Relaxed crystal structures

LiCaBr3 (P21/m), relaxed in r2SCAN+rVV10:
{"group": "P2_1/m", "cell": {"a": 6.818, "b": 4.261, "c": 9.981, "beta": 93.91}, "sites": [["Li", "2e", 0.147, 0.25, 0.4194], ["Ca", "2e", 0.3876, 0.25, 0.8286], ["Br", "2e", 0.025, 0.25, 0.6601], ["Br", "2e", 0.4849, 0.25, 0.3382], ["Br", "2e", 0.7463, 0.25, 0.0023]]}

CsLiBr2 (P4/nmm), relaxed in r2SCAN+rVV10:
{"group": "P4/nmm", "origin": 2, "cell": {"a": 5.135, "c": 9.798}, "sites": [["Cs", "2c", 0.25, 0.25, 0.2982], ["Li", "2c", 0.25, 0.25, 0.9157], ["Br", "2a", 0.75, 0.25, 0], ["Br", "2c", 0.25, 0.25, 0.6627]]}

RbLiBr2 (Cmcm), relaxed in r2SCAN+rVV10:
{"group": "Cmcm", "cell": {"a": 4.334, "b": 15.041, "c": 7.524}, "sites": [["Rb", "4c", 0, 0.3733, 0.25], ["Li", "4c", 0, 0.1083, 0.25], ["Br", "4a", 0, 0, 0], ["Br", "4c", 0, 0.6962, 0.25]]}

LiBr (Fm-3m), relaxed in r2SCAN+rVV10:
{"group": "Fm-3m", "cell": {"a": 5.44}, "sites": [["Li", "4a", 0, 0, 0], ["Br", "4b", 0.5, 0.5, 0.5]]}

Cs2LiBr3 (Cmcm), relaxed in r2SCAN+rVV10:
{"group": "Cmcm", "cell": {"a": 4.386, "b": 24.186, "c": 7.997}, "sites": [["Cs", "4c", 0, 0.0039, 0.25], ["Cs", "4c", 0, 0.8232, 0.25], ["Li", "4c", 0, 0.6491, 0.25], ["Br", "4c", 0, 0.2047, 0.25], ["Br", "8f", 0, 0.4124, 0.0037]]}

Cs2LiLaBr6 (Fm-3m), relaxed in r2SCAN+rVV10:
{"group": "Fm-3m", "cell": {"a": 11.193}, "sites": [["Cs", "8c", 0.25, 0.25, 0.25], ["Li", "4a", 0, 0, 0], ["La", "4b", 0.5, 0.5, 0.5], ["Br", "24e", 0.2407, 0, 0]]}
